Relaxed point defects in Sc2Te5O13 (P-1)

Each is one defect in a periodic cell, named by the atoms that it adds and removes. Nearby atoms may have rearranged, and its site needn't be the most stable one. Unless it was free, the lattice is the bulk crystal's, which may come from another functional.

Te in place of one Sc atom (O78Sc11Te31, charge +2, atomic moments summing to 0.9 μB), loosely relaxed in r2SCAN+rVV10:
120
Lattice="-8.9409 -8.2019 -0.006 7.26 0.4772 10.3463 -10.852 8.2041 -0.0161" pbc="T T T"
O -9.615 1.474 0.114
O -2.977 1.462 0.136
O -16.209 1.483 0.161
Te -9.397 -3.078 0.251
Te -13.654 5.075 0.291
Te -7.042 5.07 0.253
O -12.097 2.713 0.504
O -5.468 2.691 0.474
O -7.813 -5.412 0.651
O -7.499 0.028 0.908
O -0.872 0.044 0.94
O -14.064 0.051 0.895
Te -12.513 -1.105 0.981
Te -5.945 -1.113 0.962
Te -10.188 7.081 0.99
O -12.002 -4.098 1.195
O -9.681 4.089 1.209
O -5.405 -4.1 1.251
O -18.062 0.165 1.876
O -11.515 0.226 1.858
O -4.942 0.201 1.862
Sc -15.879 0.388 1.944
Sc -9.358 0.437 1.891
Sc -2.77 0.363 1.902
O -10.117 -5.68 2.258
O -14.482 2.299 2.314
O -7.819 2.347 2.281
O -6.856 6.452 2.333
O -9.297 -1.715 2.383
O -2.683 -1.731 2.382
Sc -12.378 2.184 2.527
Sc -5.761 2.173 2.496
Te -8.132 -5.894 2.613
O -13.048 -1.673 2.933
O -6.519 -1.739 2.919
O -3.677 2.069 2.925
O -10.733 6.435 2.889
O -6.124 -6.067 3.037
O -10.313 2.09 2.994
Te -9.066 3.501 3.081
Te -2.583 3.581 3.088
O -5.502 4.111 3.132
Te -4.77 -4.671 3.153
O -12.361 4.116 3.156
O -8.015 -4.14 3.26
Te -5.717 5.89 3.734
Te -1.509 -2.296 3.753
Te -8.142 -2.092 3.81
O -1.896 0.145 3.899
O -8.509 0.023 3.977
O -15.209 0.096 3.975
O -12.765 1.39 4.463
O -6.119 1.382 4.456
O 0.473 1.545 4.498
Te -11.375 -0.575 4.93
Te -4.744 -0.619 4.901
O -8.498 2.746 4.94
O -1.957 2.806 4.935
O -4.297 -5.427 4.971
Te 1.882 -0.643 4.96
O -10.622 -2.299 5.343
O -4.016 -2.344 5.352
Te -14.377 1.043 5.391
Te -7.717 1.066 5.418
Te -1.222 1.097 5.37
O -8.277 5.837 5.363
O -13.008 -0.91 5.84
O -6.38 -0.929 5.821
O 0.221 -0.866 5.843
O -3.904 0.361 6.288
O 2.682 0.34 6.364
O -10.557 0.372 6.354
Te -6.734 -5.445 6.606
Te -10.983 2.758 6.589
Te -4.412 2.765 6.556
O -6.756 -3.664 7.206
O -0.173 -3.659 7.2
Te -10.091 -3.036 7.223
Te -3.493 -3.032 7.236
O -4.492 4.533 7.196
O -8.806 -1.661 7.303
O -2.21 -1.658 7.311
Te -7.753 5.145 7.255
O -1.781 -6 7.415
O -6.05 2.17 7.363
O 0.555 2.205 7.409
O -6.475 6.52 7.355
Sc -6.763 -1.723 7.797
Sc -0.168 -1.709 7.778
Sc -4.427 6.469 7.793
O -3.277 2.171 7.944
O -5.621 -6.046 8.011
O -4.687 -1.814 8.027
O 1.894 -1.844 8.047
O -9.842 2.182 7.985
O -2.361 6.358 8.033
Sc -3.218 0.041 8.342
Sc -9.815 0.028 8.358
Sc 3.375 0.013 8.387
O -7.623 0.25 8.43
O 5.572 0.248 8.447
O -1.037 0.273 8.409
O -2.883 -3.598 9.132
O -0.548 4.583 9.106
O -7.232 4.571 9.176
Te -2.368 -6.621 9.299
Te -6.615 1.586 9.284
Te -0.038 1.599 9.296
O -5.063 0.446 9.401
O 1.508 0.423 9.419
O -11.654 0.457 9.415
O -7.057 -2.245 9.81
O -0.468 -2.218 9.809
O -4.744 5.954 9.823
Te -5.488 -4.616 10.036
Te 1.15 -4.583 10.1
Te -3.176 3.611 10.056
O -9.526 -0.982 10.193
O 3.658 -0.974 10.241
O -2.934 -0.93 10.207
